Relaxed structures: Fm-3m PbTe(110) on Fd-3m Si(100)

3 cells of PbTe(110) on 6 of Si(100), with [1-1-2] along [011]; the film is strained by +2.2% and −3.6% in the plane and +0.0% along its normal. The learned potential PET-MAD placed the film on the substrate, for up to three pairs of terminations. DFT then relaxed up to 6 Å on each side of the interface, with the rest of the substrate held and the rest of the film rigid, and the same atoms of each slab alone.

The interface (12 H, 30 Pb, 102 Si and 30 Te atoms), relaxed in r2SCAN+rVV10:
174
Lattice="7.6806 0 0 0 11.5209 0 0 0 60.48" pbc="T T F"
H 1.923 1.66 7.294
H 5.763 1.66 7.294
H 1.923 5.5 7.294
H 5.763 5.5 7.294
H 1.923 9.34 7.294
H 5.763 9.34 7.294
H 1.915 3.691 8.444
H 5.755 3.691 8.444
H 1.915 7.531 8.444
H 5.755 7.531 8.444
H 1.915 11.371 8.444
H 5.755 11.371 8.444
Si 1.92 2.223 8.668
Si 5.76 2.223 8.668
Si 1.92 6.063 8.668
Si 5.76 6.063 8.668
Si 1.92 9.904 8.668
Si 5.76 9.904 8.668
Si 3.839 1.896 9.959
Si 7.679 1.896 9.959
Si 3.839 5.736 9.959
Si 7.679 5.736 9.959
Si 3.839 9.576 9.959
Si 7.679 9.576 9.959
Si 0 3.818 11.315
Si 3.841 3.818 11.315
Si 0 7.658 11.315
Si 3.841 7.658 11.315
Si 0 11.498 11.315
Si 3.841 11.498 11.315
Si 1.92 0.002 12.671
Si 5.76 0.002 12.671
Si 1.92 3.842 12.671
Si 5.76 3.842 12.671
Si 1.92 7.683 12.671
Si 5.76 7.683 12.671
Si 1.92 1.92 14.026
Si 5.76 1.92 14.026
Si 1.92 5.76 14.026
Si 5.76 5.76 14.026
Si 1.92 9.601 14.026
Si 5.76 9.601 14.026
Si 0 1.92 15.384
Si 3.84 1.92 15.384
Si 0 5.76 15.384
Si 3.84 5.76 15.384
Si 0 9.601 15.384
Si 3.84 9.601 15.384
Si 0 0 16.741
Si 3.84 0 16.741
Si 0 3.84 16.741
Si 3.84 3.84 16.741
Si 0 7.681 16.741
Si 3.84 7.681 16.741
Si 1.92 0 18.099
Si 5.76 0 18.099
Si 1.92 3.84 18.099
Si 5.76 3.84 18.099
Si 1.92 7.681 18.099
Si 5.76 7.681 18.099
Si 1.92 1.92 19.457
Si 5.76 1.92 19.457
Si 1.92 5.76 19.457
Si 5.76 5.76 19.457
Si 1.92 9.601 19.457
Si 5.76 9.601 19.457
Si 0 1.92 20.815
Si 3.84 1.92 20.815
Si 0 5.76 20.815
Si 3.84 5.76 20.815
Si 0 9.601 20.815
Si 3.84 9.601 20.815
Si 0 0 22.172
Si 3.84 0 22.172
Si 0 3.84 22.172
Si 3.84 3.84 22.172
Si 0 7.681 22.172
Si 3.84 7.681 22.172
Si 1.92 0 23.53
Si 5.76 0 23.53
Si 1.92 3.84 23.53
Si 5.76 3.84 23.53
Si 1.92 7.681 23.53
Si 5.76 7.681 23.53
Si 1.92 1.92 24.888
Si 5.76 1.92 24.888
Si 1.92 5.76 24.888
Si 5.76 5.76 24.888
Si 1.92 9.601 24.888
Si 5.76 9.601 24.888
Si 7.678 1.847 26.249
Si 3.847 1.958 26.245
Si 3.849 5.764 26.188
Si 7.668 5.763 26.295
Si 3.85 9.552 26.258
Si 7.665 9.657 26.269
Si 3.81 0.003 27.526
Si 7.635 3.747 27.576
Si 3.894 3.921 27.585
Si 3.909 7.585 27.619
Si 0.002 7.757 27.619
Si 7.616 0.003 27.756
Si 1.919 3.862 28.833
Si 1.969 7.731 28.924
Si 5.772 3.847 29.025
Si 1.969 11.481 28.989
Si 5.583 0.07 29.053
Si 5.814 7.61 29.062
Si 2.503 1.986 30.085
Si 1.355 5.756 30.086
Si 5.004 9.567 30.154
Si 6.599 5.73 30.313
Si 2.568 9.591 30.31
Si 4.93 1.961 30.393
Te 3.08 5.794 32.098
Te 0.929 2.075 32.215
Pb 5.879 4.014 32.414
Pb 1.071 8.256 32.351
Te 5.958 9.705 32.531
Pb 3.629 0.258 32.622
Pb 2.047 4.04 34.502
Pb 7.289 0.231 34.811
Te 7.199 5.88 34.783
Pb 4.686 7.791 34.805
Te 2.102 9.732 34.788
Te 4.652 2.012 34.864
Pb 3.383 0.117 37.025
Te 0.823 2.037 37.025
Pb 5.943 3.957 37.025
Te 3.383 5.878 37.025
Pb 0.823 7.798 37.025
Te 5.943 9.718 37.025
Pb 7.223 0.117 39.327
Te 4.663 2.037 39.327
Pb 2.103 3.957 39.327
Te 7.223 5.878 39.327
Pb 4.663 7.798 39.327
Te 2.103 9.718 39.327
Pb 3.383 0.117 41.628
Te 0.823 2.037 41.628
Pb 5.943 3.957 41.628
Te 3.383 5.878 41.628
Pb 0.823 7.798 41.628
Te 5.943 9.718 41.628
Pb 7.223 0.117 43.929
Te 4.663 2.037 43.929
Pb 2.103 3.957 43.929
Te 7.223 5.878 43.929
Pb 4.663 7.798 43.929
Te 2.103 9.718 43.929
Pb 3.383 0.117 46.23
Te 0.823 2.037 46.23
Pb 5.943 3.957 46.23
Te 3.383 5.878 46.23
Pb 0.823 7.798 46.23
Te 5.943 9.718 46.23
Pb 7.223 0.117 48.531
Te 4.663 2.037 48.531
Pb 2.103 3.957 48.531
Te 7.223 5.878 48.531
Pb 4.663 7.798 48.531
Te 2.103 9.718 48.531
Te 0.825 2.032 50.928
Te 3.385 5.872 50.928
Te 5.945 9.712 50.928
Pb 3.388 0.118 51.072
Pb 5.949 3.958 51.072
Pb 0.828 7.798 51.072
Pb 7.23 0.111 52.982
Pb 2.11 3.951 52.982
Pb 4.67 7.791 52.982
Te 4.665 2.037 53.175
Te 7.225 5.877 53.175
Te 2.105 9.717 53.175

The strained slab of Fm-3m PbTe(110) alone (30 Pb and 30 Te atoms), relaxed in r2SCAN+rVV10:
60
Lattice="7.6806 0 0 0 11.5209 0 0 0 34.56" pbc="T T F"
Te 0.815 2.072 6.883
Te 3.376 5.906 6.885
Te 5.932 9.745 6.884
Pb 3.471 0.033 7.074
Pb 6.033 3.872 7.075
Pb 0.912 7.71 7.076
Pb 7.243 0.126 8.992
Pb 2.116 3.969 8.993
Pb 4.68 7.806 8.994
Te 4.658 2.024 9.129
Te 7.217 5.867 9.131
Te 2.096 9.707 9.129
Pb 3.386 0.12 11.527
Te 0.826 2.041 11.527
Pb 5.946 3.961 11.527
Te 3.386 5.881 11.527
Pb 0.826 7.801 11.527
Te 5.946 9.721 11.527
Pb 7.226 0.12 13.828
Te 4.666 2.041 13.828
Pb 2.106 3.961 13.828
Te 7.226 5.881 13.828
Pb 4.666 7.801 13.828
Te 2.106 9.721 13.828
Pb 3.386 0.12 16.129
Te 0.826 2.041 16.129
Pb 5.946 3.961 16.129
Te 3.386 5.881 16.129
Pb 0.826 7.801 16.129
Te 5.946 9.721 16.129
Pb 7.226 0.12 18.43
Te 4.666 2.041 18.43
Pb 2.106 3.961 18.43
Te 7.226 5.881 18.43
Pb 4.666 7.801 18.43
Te 2.106 9.721 18.43
Pb 3.386 0.12 20.731
Te 0.826 2.041 20.731
Pb 5.946 3.961 20.731
Te 3.386 5.881 20.731
Pb 0.826 7.801 20.731
Te 5.946 9.721 20.731
Pb 7.226 0.12 23.032
Te 4.666 2.041 23.032
Pb 2.106 3.961 23.032
Te 7.226 5.881 23.032
Pb 4.666 7.801 23.032
Te 2.106 9.721 23.032
Te 0.828 2.035 25.43
Te 3.388 5.875 25.43
Te 5.949 9.715 25.43
Pb 3.392 0.121 25.574
Pb 5.952 3.961 25.574
Pb 0.831 7.802 25.574
Pb 7.233 0.114 27.483
Pb 2.113 3.954 27.483
Pb 4.673 7.795 27.483
Te 4.668 2.04 27.677
Te 7.228 5.88 27.677
Te 2.108 9.72 27.677
